Relaxed structures from a DFT study of Ta(NH3)Cp(CO) adsorbed on N-terminated ε-TaN(10-11)

They can include metastable forms and reference structures, such as a clean host or a free molecule. Learned potentials proposed many of the starting structures, and made any amorphous part.

A slab (C6H8N49OTa49), relaxed in rev-vdW-DF2 with the first 56 atoms held:
113
Lattice="10.7408 0 0 0 10.4199 0 0 0 27.5" pbc="T T F"
N 3.712 1.023 6
N 9.083 3.628 6
N 3.712 6.233 6
N 9.083 8.838 6
Ta 5.541 0 6.553
Ta 0.17 2.605 6.553
Ta 5.541 5.21 6.553
Ta 0.17 7.815 6.553
Ta 2.224 0 6.961
N 7.594 0.559 6.961
Ta 7.594 2.605 6.961
N 2.224 3.164 6.961
Ta 2.224 5.21 6.961
N 7.594 5.769 6.961
Ta 7.594 7.815 6.961
N 2.224 8.374 6.961
Ta 9.648 0 7.369
Ta 4.277 2.605 7.369
Ta 9.648 5.21 7.369
Ta 4.277 7.815 7.369
N 0.735 1.023 7.922
N 6.106 3.628 7.922
N 0.735 6.233 7.922
N 6.106 8.838 7.922
N 5.292 1.023 8.447
N 10.662 3.628 8.447
N 5.292 6.233 8.447
N 10.662 8.838 8.447
Ta 7.12 0 9
Ta 1.75 2.605 9
Ta 7.12 5.21 9
Ta 1.75 7.815 9
Ta 3.803 0 9.408
N 9.174 0.559 9.408
Ta 9.174 2.605 9.408
N 3.803 3.164 9.408
Ta 3.803 5.21 9.408
N 9.174 5.769 9.408
Ta 9.174 7.815 9.408
N 3.803 8.374 9.408
Ta 0.486 0 9.816
Ta 5.857 2.605 9.816
Ta 0.486 5.21 9.816
Ta 5.857 7.815 9.816
N 2.315 1.023 10.369
N 7.685 3.628 10.369
N 2.315 6.233 10.369
N 7.685 8.838 10.369
N 6.872 1.023 10.894
N 1.501 3.628 10.894
N 6.872 6.233 10.894
N 1.501 8.838 10.894
Ta 8.7 0 11.447
Ta 3.33 2.605 11.447
Ta 8.7 5.21 11.447
Ta 3.33 7.815 11.447
N 0.022 0.558 11.84
Ta 0.028 2.594 11.848
N 5.38 3.152 11.849
Ta 5.395 10.397 11.846
Ta 5.388 5.195 11.862
N 0.003 5.775 11.858
Ta 0.011 7.813 11.867
N 5.389 8.357 11.865
Ta 7.431 2.597 12.26
Ta 2.066 5.196 12.281
Ta 7.453 7.827 12.278
Ta 2.079 10.412 12.262
N 3.913 1.009 12.788
N 9.273 3.623 12.789
N 3.891 6.221 12.814
N 9.258 8.874 12.778
N 8.418 1.01 13.327
N 3.071 3.602 13.321
N 3.035 8.789 13.346
N 8.414 6.216 13.387
Ta 10.358 0.037 13.901
Ta 4.978 2.596 13.93
Ta 10.276 5.208 13.922
Ta 5 7.811 13.938
Ta 6.865 0.009 14.268
N 1.66 0.577 14.309
Ta 1.562 2.578 14.269
N 7.005 3.141 14.332
Ta 6.856 5.159 14.268
N 1.59 5.758 14.335
Ta 1.476 7.813 14.317
N 6.997 8.434 14.31
Ta 3.731 0.012 14.591
Ta 9.102 2.624 14.572
Ta 3.717 5.144 14.665
Ta 9.125 7.857 14.654
N 5.396 6.164 15.141
N 0.044 8.903 15.121
N 5.366 0.963 15.174
N 0.074 3.555 15.212
C 10.189 6.351 15.868
Ta 1.048 5.087 16.351
O 9.165 6.914 16.515
H 4.279 4.828 16.82
H 9.193 4.328 16.934
H 3.205 7.357 16.951
C 3.264 5.112 17.167
C 2.79 6.458 17.398
N 9.948 4.341 17.637
C 2.503 4.237 18.044
H 10.019 3.408 18.057
H 2.68 3.171 18.165
C 1.724 6.393 18.341
H 9.646 5.008 18.354
H 1.13 7.238 18.681
C 1.622 5.053 18.79
H 0.93 4.696 19.55

A slab (C6H8N49OTa49), relaxed in rev-vdW-DF2 with the first 56 atoms held:
113
Lattice="10.7408 0 0 0 10.4199 0 0 0 27.5" pbc="T T F"
N 3.712 1.023 6
N 9.083 3.628 6
N 3.712 6.233 6
N 9.083 8.838 6
Ta 5.541 0 6.553
Ta 0.17 2.605 6.553
Ta 5.541 5.21 6.553
Ta 0.17 7.815 6.553
Ta 2.224 0 6.961
N 7.594 0.559 6.961
Ta 7.594 2.605 6.961
N 2.224 3.164 6.961
Ta 2.224 5.21 6.961
N 7.594 5.769 6.961
Ta 7.594 7.815 6.961
N 2.224 8.374 6.961
Ta 9.648 0 7.369
Ta 4.277 2.605 7.369
Ta 9.648 5.21 7.369
Ta 4.277 7.815 7.369
N 0.735 1.023 7.922
N 6.106 3.628 7.922
N 0.735 6.233 7.922
N 6.106 8.838 7.922
N 5.292 1.023 8.447
N 10.662 3.628 8.447
N 5.292 6.233 8.447
N 10.662 8.838 8.447
Ta 7.12 0 9
Ta 1.75 2.605 9
Ta 7.12 5.21 9
Ta 1.75 7.815 9
Ta 3.803 0 9.408
N 9.174 0.559 9.408
Ta 9.174 2.605 9.408
N 3.803 3.164 9.408
Ta 3.803 5.21 9.408
N 9.174 5.769 9.408
Ta 9.174 7.815 9.408
N 3.803 8.374 9.408
Ta 0.486 0 9.816
Ta 5.857 2.605 9.816
Ta 0.486 5.21 9.816
Ta 5.857 7.815 9.816
N 2.315 1.023 10.369
N 7.685 3.628 10.369
N 2.315 6.233 10.369
N 7.685 8.838 10.369
N 6.872 1.023 10.894
N 1.501 3.628 10.894
N 6.872 6.233 10.894
N 1.501 8.838 10.894
Ta 8.7 0 11.447
Ta 3.33 2.605 11.447
Ta 8.7 5.21 11.447
Ta 3.33 7.815 11.447
Ta 0.026 7.79 11.846
Ta 5.386 10.413 11.843
N 0.008 0.551 11.858
Ta 0.017 2.593 11.858
N 5.388 3.16 11.865
Ta 5.391 5.199 11.856
N 0.01 5.751 11.856
N 5.38 8.373 11.86
Ta 7.435 2.601 12.289
Ta 2.06 5.215 12.261
Ta 7.436 7.815 12.264
Ta 2.051 10.418 12.273
N 3.904 1.029 12.798
N 9.253 3.626 12.798
N 3.901 6.237 12.797
N 9.288 8.823 12.792
N 8.444 0.992 13.325
N 3.04 3.626 13.315
N 8.412 6.208 13.303
N 3.047 8.832 13.346
Ta 4.918 2.665 13.928
Ta 10.334 5.188 13.931
Ta 4.965 7.842 13.944
Ta 10.329 10.366 13.936
Ta 1.523 2.601 14.271
Ta 6.867 5.252 14.274
N 1.622 5.784 14.317
Ta 1.502 7.792 14.269
N 7.015 8.36 14.328
Ta 6.939 10.382 14.308
N 1.609 0.571 14.35
N 6.967 3.205 14.432
Ta 3.706 0.066 14.584
Ta 3.713 5.245 14.591
Ta 9.084 7.789 14.595
Ta 9.051 2.604 14.661
N 0.036 3.554 15.156
N 5.368 6.205 15.172
N 10.738 8.721 15.165
N 5.365 1.047 15.262
O 9.632 0.904 15.797
C 8.272 0.898 15.938
Ta 6.713 2.066 16.427
H 7.628 5.148 16.779
H 5.686 9.858 17.044
C 7.274 4.315 17.391
H 5.058 4.595 17.408
N 6.137 0.095 17.701
C 5.924 4.029 17.737
H 9.208 3.34 17.956
C 8.123 3.374 18.032
H 6.989 10.061 18.042
H 5.498 0.205 18.495
C 5.93 2.898 18.588
C 7.297 2.489 18.763
H 5.052 2.447 19.044
H 7.65 1.661 19.372

A slab (C6H8N49OTa49), relaxed in rev-vdW-DF2 with the first 56 atoms held:
113
Lattice="10.7408 0 0 0 10.4199 0 0 0 27.5" pbc="T T F"
N 3.712 1.023 6
N 9.083 3.628 6
N 3.712 6.233 6
N 9.083 8.838 6
Ta 5.541 0 6.553
Ta 0.17 2.605 6.553
Ta 5.541 5.21 6.553
Ta 0.17 7.815 6.553
Ta 2.224 0 6.961
N 7.594 0.559 6.961
Ta 7.594 2.605 6.961
N 2.224 3.164 6.961
Ta 2.224 5.21 6.961
N 7.594 5.769 6.961
Ta 7.594 7.815 6.961
N 2.224 8.374 6.961
Ta 9.648 0 7.369
Ta 4.277 2.605 7.369
Ta 9.648 5.21 7.369
Ta 4.277 7.815 7.369
N 0.735 1.023 7.922
N 6.106 3.628 7.922
N 0.735 6.233 7.922
N 6.106 8.838 7.922
N 5.292 1.023 8.447
N 10.662 3.628 8.447
N 5.292 6.233 8.447
N 10.662 8.838 8.447
Ta 7.12 0 9
Ta 1.75 2.605 9
Ta 7.12 5.21 9
Ta 1.75 7.815 9
Ta 3.803 0 9.408
N 9.174 0.559 9.408
Ta 9.174 2.605 9.408
N 3.803 3.164 9.408
Ta 3.803 5.21 9.408
N 9.174 5.769 9.408
Ta 9.174 7.815 9.408
N 3.803 8.374 9.408
Ta 0.486 0 9.816
Ta 5.857 2.605 9.816
Ta 0.486 5.21 9.816
Ta 5.857 7.815 9.816
N 2.315 1.023 10.369
N 7.685 3.628 10.369
N 2.315 6.233 10.369
N 7.685 8.838 10.369
N 6.872 1.023 10.894
N 1.501 3.628 10.894
N 6.872 6.233 10.894
N 1.501 8.838 10.894
Ta 8.7 0 11.447
Ta 3.33 2.605 11.447
Ta 8.7 5.21 11.447
Ta 3.33 7.815 11.447
Ta 5.385 5.207 11.842
Ta 5.386 0.003 11.863
N 0.011 0.555 11.86
Ta 0.013 2.594 11.857
N 5.386 3.163 11.858
N 0.011 5.757 11.857
Ta 0.021 7.801 11.86
N 5.386 8.381 11.862
Ta 2.054 0.001 12.275
Ta 7.436 2.607 12.264
Ta 2.069 5.201 12.256
Ta 7.445 7.824 12.277
N 3.888 1.032 12.799
N 9.254 3.633 12.795
N 3.904 6.237 12.789
N 9.291 8.837 12.832
N 8.418 0.988 13.345
N 3.052 3.615 13.316
N 8.392 6.195 13.32
N 3.059 8.817 13.322
Ta 10.327 0.007 13.936
Ta 4.97 2.637 13.94
Ta 10.334 5.195 13.929
Ta 4.973 7.851 13.942
Ta 1.571 7.742 14.237
Ta 6.854 0.027 14.344
N 1.599 0.607 14.35
Ta 1.502 2.628 14.26
N 6.955 3.243 14.251
Ta 6.852 5.228 14.258
N 1.635 5.738 14.318
N 6.99 8.449 14.304
Ta 3.734 0.026 14.595
Ta 9.047 2.592 14.644
Ta 3.729 5.248 14.59
Ta 9.087 7.741 14.647
N 5.316 1.005 15.189
N 0.004 3.555 15.164
N 5.364 6.212 15.168
N 0.136 8.746 15.188
C 9.172 0.678 16.045
O 8.026 1.413 15.976
H 7.984 6.939 16.39
H 1.563 0.144 16.546
Ta 9.884 9.43 16.814
C 8.442 7.748 17.063
H 6.857 9.366 17.132
N 1.234 10.094 17.413
C 7.736 8.912 17.586
H 1.899 9.326 17.573
H 10.2 6.647 17.949
C 9.48 7.46 18.038
H 1.312 0.34 18.186
C 8.361 9.335 18.791
C 9.448 8.466 19.05
H 8.068 10.192 19.392
H 10.126 8.532 19.898

A slab (C6H8N49OTa49), relaxed in rev-vdW-DF2 with the first 56 atoms held:
113
Lattice="10.7408 0 0 0 10.4199 0 0 0 27.5" pbc="T T F"
N 3.712 1.023 6
N 9.083 3.628 6
N 3.712 6.233 6
N 9.083 8.838 6
Ta 5.541 0 6.553
Ta 0.17 2.605 6.553
Ta 5.541 5.21 6.553
Ta 0.17 7.815 6.553
Ta 2.224 0 6.961
N 7.594 0.559 6.961
Ta 7.594 2.605 6.961
N 2.224 3.164 6.961
Ta 2.224 5.21 6.961
N 7.594 5.769 6.961
Ta 7.594 7.815 6.961
N 2.224 8.374 6.961
Ta 9.648 0 7.369
Ta 4.277 2.605 7.369
Ta 9.648 5.21 7.369
Ta 4.277 7.815 7.369
N 0.735 1.023 7.922
N 6.106 3.628 7.922
N 0.735 6.233 7.922
N 6.106 8.838 7.922
N 5.292 1.023 8.447
N 10.662 3.628 8.447
N 5.292 6.233 8.447
N 10.662 8.838 8.447
Ta 7.12 0 9
Ta 1.75 2.605 9
Ta 7.12 5.21 9
Ta 1.75 7.815 9
Ta 3.803 0 9.408
N 9.174 0.559 9.408
Ta 9.174 2.605 9.408
N 3.803 3.164 9.408
Ta 3.803 5.21 9.408
N 9.174 5.769 9.408
Ta 9.174 7.815 9.408
N 3.803 8.374 9.408
Ta 0.486 0 9.816
Ta 5.857 2.605 9.816
Ta 0.486 5.21 9.816
Ta 5.857 7.815 9.816
N 2.315 1.023 10.369
N 7.685 3.628 10.369
N 2.315 6.233 10.369
N 7.685 8.838 10.369
N 6.872 1.023 10.894
N 1.501 3.628 10.894
N 6.872 6.233 10.894
N 1.501 8.838 10.894
Ta 8.7 0 11.447
Ta 3.33 2.605 11.447
Ta 8.7 5.21 11.447
Ta 3.33 7.815 11.447
Ta 0.026 7.79 11.846
Ta 5.386 10.413 11.843
N 0.008 0.551 11.858
Ta 0.017 2.593 11.858
N 5.388 3.16 11.865
Ta 5.391 5.199 11.857
N 0.01 5.751 11.856
N 5.379 8.373 11.86
Ta 7.435 2.601 12.288
Ta 2.06 5.215 12.261
Ta 7.436 7.815 12.263
Ta 2.052 10.418 12.273
N 3.905 1.029 12.799
N 9.252 3.626 12.798
N 3.901 6.237 12.797
N 9.288 8.823 12.792
N 8.444 0.992 13.324
N 3.04 3.626 13.316
N 8.412 6.208 13.303
N 3.047 8.832 13.346
Ta 4.919 2.666 13.928
Ta 10.334 5.188 13.931
Ta 4.965 7.841 13.944
Ta 10.329 10.365 13.936
Ta 1.522 2.601 14.271
Ta 6.867 5.252 14.272
N 1.622 5.783 14.317
Ta 1.503 7.791 14.269
N 7.015 8.359 14.328
Ta 6.941 10.381 14.307
N 1.61 0.571 14.351
N 6.968 3.206 14.433
Ta 3.707 0.067 14.584
Ta 3.712 5.244 14.591
Ta 9.084 7.789 14.595
Ta 9.051 2.603 14.661
N 0.035 3.554 15.156
N 5.369 6.205 15.173
N 10.738 8.72 15.164
N 5.367 1.048 15.261
O 9.632 0.902 15.796
C 8.272 0.894 15.936
Ta 6.714 2.062 16.432
H 7.808 5.07 16.794
H 5.675 9.862 17.04
H 5.192 4.687 17.342
C 7.383 4.27 17.407
N 6.122 0.099 17.7
C 6.006 4.067 17.704
H 9.23 3.181 18.049
C 8.148 3.287 18.088
H 6.965 10.06 18.057
H 5.471 0.22 18.484
C 5.912 2.944 18.562
C 7.244 2.463 18.794
H 4.992 2.548 18.987
H 7.525 1.622 19.423

A slab (C6H8N49OTa49), relaxed in rev-vdW-DF2 with the first 56 atoms held:
113
Lattice="10.7408 0 0 0 10.4199 0 0 0 27.5" pbc="T T F"
N 3.712 1.023 6
N 9.083 3.628 6
N 3.712 6.233 6
N 9.083 8.838 6
Ta 5.541 0 6.553
Ta 0.17 2.605 6.553
Ta 5.541 5.21 6.553
Ta 0.17 7.815 6.553
Ta 2.224 0 6.961
N 7.594 0.559 6.961
Ta 7.594 2.605 6.961
N 2.224 3.164 6.961
Ta 2.224 5.21 6.961
N 7.594 5.769 6.961
Ta 7.594 7.815 6.961
N 2.224 8.374 6.961
Ta 9.648 0 7.369
Ta 4.277 2.605 7.369
Ta 9.648 5.21 7.369
Ta 4.277 7.815 7.369
N 0.735 1.023 7.922
N 6.106 3.628 7.922
N 0.735 6.233 7.922
N 6.106 8.838 7.922
N 5.292 1.023 8.447
N 10.662 3.628 8.447
N 5.292 6.233 8.447
N 10.662 8.838 8.447
Ta 7.12 0 9
Ta 1.75 2.605 9
Ta 7.12 5.21 9
Ta 1.75 7.815 9
Ta 3.803 0 9.408
N 9.174 0.559 9.408
Ta 9.174 2.605 9.408
N 3.803 3.164 9.408
Ta 3.803 5.21 9.408
N 9.174 5.769 9.408
Ta 9.174 7.815 9.408
N 3.803 8.374 9.408
Ta 0.486 0 9.816
Ta 5.857 2.605 9.816
Ta 0.486 5.21 9.816
Ta 5.857 7.815 9.816
N 2.315 1.023 10.369
N 7.685 3.628 10.369
N 2.315 6.233 10.369
N 7.685 8.838 10.369
N 6.872 1.023 10.894
N 1.501 3.628 10.894
N 6.872 6.233 10.894
N 1.501 8.838 10.894
Ta 8.7 0 11.447
Ta 3.33 2.605 11.447
Ta 8.7 5.21 11.447
Ta 3.33 7.815 11.447
N 0.013 0.556 11.842
Ta 5.389 5.198 11.846
Ta 0.015 2.595 11.852
N 5.386 3.156 11.856
N 0.013 5.762 11.856
Ta 0.018 7.807 11.861
N 5.382 8.381 11.86
Ta 5.387 10.419 11.854
Ta 7.448 2.605 12.259
Ta 2.073 5.211 12.261
Ta 7.432 7.816 12.26
Ta 2.064 10.413 12.283
N 3.909 1.022 12.808
N 9.256 3.629 12.789
N 3.905 6.234 12.79
N 9.274 8.843 12.791
N 8.436 1.002 13.334
N 3.048 3.61 13.332
N 8.396 6.173 13.339
N 3.03 8.799 13.347
Ta 4.989 2.603 13.944
Ta 10.366 5.181 13.916
Ta 4.973 7.852 13.931
Ta 10.341 10.409 13.909
Ta 1.49 2.595 14.247
Ta 6.838 5.208 14.249
N 6.976 3.207 14.273
N 1.638 5.811 14.308
Ta 1.476 7.818 14.297
N 6.975 8.396 14.284
Ta 7.011 0.007 14.445
N 1.622 0.576 14.353
Ta 3.777 0.02 14.612
Ta 3.726 5.247 14.588
Ta 9.038 7.789 14.606
Ta 8.983 2.593 14.717
N 0.017 3.55 15.129
N 5.391 0.978 15.197
N 5.361 6.193 15.164
N 0.016 8.845 15.293
C 8.58 0.959 16.12
H 8.088 6.662 16.34
H 1.08 0.387 16.725
O 8.64 2.196 16.676
Ta 9.329 9.547 16.687
C 8.386 7.536 17.003
H 6.464 8.724 17.138
N 0.34 0.405 17.443
H 0.006 1.378 17.52
C 7.45 8.513 17.548
H 10.373 6.835 17.822
C 9.503 7.479 17.932
H 0.764 0.144 18.337
C 8.036 9.09 18.713
C 9.296 8.464 18.925
H 7.598 9.869 19.333
H 9.987 8.699 19.733

A slab (C6H8N49OTa49), relaxed in rev-vdW-DF2 with the first 56 atoms held:
113
Lattice="10.7408 0 0 0 10.4199 0 0 0 27.5" pbc="T T F"
N 3.712 1.023 6
N 9.083 3.628 6
N 3.712 6.233 6
N 9.083 8.838 6
Ta 5.541 0 6.553
Ta 0.17 2.605 6.553
Ta 5.541 5.21 6.553
Ta 0.17 7.815 6.553
Ta 2.224 0 6.961
N 7.594 0.559 6.961
Ta 7.594 2.605 6.961
N 2.224 3.164 6.961
Ta 2.224 5.21 6.961
N 7.594 5.769 6.961
Ta 7.594 7.815 6.961
N 2.224 8.374 6.961
Ta 9.648 0 7.369
Ta 4.277 2.605 7.369
Ta 9.648 5.21 7.369
Ta 4.277 7.815 7.369
N 0.735 1.023 7.922
N 6.106 3.628 7.922
N 0.735 6.233 7.922
N 6.106 8.838 7.922
N 5.292 1.023 8.447
N 10.662 3.628 8.447
N 5.292 6.233 8.447
N 10.662 8.838 8.447
Ta 7.12 0 9
Ta 1.75 2.605 9
Ta 7.12 5.21 9
Ta 1.75 7.815 9
Ta 3.803 0 9.408
N 9.174 0.559 9.408
Ta 9.174 2.605 9.408
N 3.803 3.164 9.408
Ta 3.803 5.21 9.408
N 9.174 5.769 9.408
Ta 9.174 7.815 9.408
N 3.803 8.374 9.408
Ta 0.486 0 9.816
Ta 5.857 2.605 9.816
Ta 0.486 5.21 9.816
Ta 5.857 7.815 9.816
N 2.315 1.023 10.369
N 7.685 3.628 10.369
N 2.315 6.233 10.369
N 7.685 8.838 10.369
N 6.872 1.023 10.894
N 1.501 3.628 10.894
N 6.872 6.233 10.894
N 1.501 8.838 10.894
Ta 8.7 0 11.447
Ta 3.33 2.605 11.447
Ta 8.7 5.21 11.447
Ta 3.33 7.815 11.447
Ta 0.03 2.575 11.833
N 5.397 3.166 11.837
Ta 5.389 5.203 11.837
N 5.383 8.381 11.837
Ta 5.383 0.005 11.868
N 0.017 0.533 11.87
N 0.001 5.763 11.865
Ta 0.016 7.809 11.864
Ta 2.081 0.01 12.268
Ta 7.459 2.593 12.263
Ta 2.052 5.208 12.266
Ta 7.443 7.795 12.276
N 3.88 1.058 12.779
N 9.308 3.617 12.796
N 3.894 6.229 12.785
N 9.258 8.835 12.81
N 3.067 3.632 13.329
N 8.427 0.984 13.371
N 8.414 6.171 13.393
N 3.042 8.834 13.356
Ta 4.986 2.646 13.895
Ta 10.344 5.189 13.94
Ta 4.888 7.835 13.878
Ta 10.36 10.389 13.95
Ta 1.54 2.567 14.218
Ta 1.497 7.794 14.246
Ta 6.839 0.008 14.329
N 1.627 0.57 14.308
N 7.011 3.114 14.307
N 1.628 5.776 14.33
N 6.953 8.347 14.26
Ta 6.919 5.126 14.382
Ta 9.086 2.638 14.611
Ta 3.725 5.279 14.591
Ta 3.744 0.035 14.665
Ta 9.046 7.754 14.705
N 5.393 1.097 15.124
N 0.117 3.538 15.081
N 0.029 8.732 15.152
N 5.377 6.239 15.27
C 4.803 8.934 15.859
C 8.706 4.691 16.071
C 9.581 5.936 16.149
Ta 6.462 7.721 16.193
H 9.169 3.737 16.476
O 3.805 9.556 16.52
H 10.582 5.798 16.58
C 7.444 5.011 16.703
C 8.724 6.98 16.892
H 6.761 4.21 17.005
C 7.518 6.274 17.451
H 9.281 7.634 17.575
H 7.03 9.781 17.946
N 6.436 8.965 18.131
H 5.483 9.332 18.251
H 7.372 6.242 18.542
H 6.746 8.536 19.008
